Relaxed point defects in Bi2O2Se (I4/mmm)

Each is one defect in a periodic cell, named by the atoms that it adds and removes. Nearby atoms may have rearranged, and its site needn't be the most stable one. Unless it was free, the lattice is the bulk crystal's, which may come from another functional.

One Bi vacancy (Bi23O24Se12), relaxed in r2SCAN:
59
Lattice="-7.7855 7.7855 0 -1.9464 -9.7318 6.1434 1.9464 9.7318 6.1434" pbc="T T T"
Se 0 0 0.045
Bi -1.879 1.879 1.898
Bi -5.906 5.906 1.898
O -2.064 -0.004 3.002
O 0.004 2.064 3.002
O -7.789 5.721 3.002
O -5.721 7.789 3.002
O -1.961 -3.892 3.122
O -3.892 -1.961 3.122
O -5.813 0.016 3.108
O -7.77 1.973 3.108
O -3.886 1.971 3.133
O -5.814 3.9 3.133
O -1.971 3.886 3.133
O -3.9 5.814 3.133
O -0.016 5.813 3.108
O -1.973 7.77 3.108
O -3.893 9.746 3.122
O -5.825 11.678 3.122
Bi -7.779 0.006 4.305
Bi -3.787 -0.008 4.328
Bi 0.008 3.787 4.328
Bi -3.893 3.893 4.345
Bi -7.793 3.999 4.328
Bi -3.999 7.793 4.328
Bi -0.006 7.779 4.305
Bi -3.897 -3.897 4.364
Bi -3.888 11.683 4.364
Se -1.969 -5.813 6.112
Se -5.813 -1.969 6.112
Se -1.972 9.754 6.112
Se -5.817 13.599 6.112
Se -1.98 -1.98 6.233
Se -5.827 1.959 6.219
Se -1.959 5.827 6.219
Se -5.805 9.766 6.233
Se -1.955 1.955 6.253
Se -5.83 5.83 6.253
Bi 0 0 7.845
Bi -3.904 -3.904 8.03
Bi -7.85 -0.065 8.033
Bi -3.921 0.004 8.006
Bi -7.782 3.865 8.006
Bi -3.893 3.893 7.958
Bi -0.004 3.921 8.006
Bi -3.865 7.782 8.006
Bi 0.065 7.85 8.033
Bi -3.882 11.689 8.03
O -1.951 -0.013 9.215
O -3.888 1.945 9.239
O 0.013 1.951 9.215
O -5.84 3.898 9.239
O -1.945 3.888 9.239
O -7.798 5.834 9.215
O -3.898 5.84 9.239
O -5.834 7.798 9.215
Bi -1.944 1.944 10.46
Bi -5.842 5.842 10.46
Se -3.893 3.893 12.248
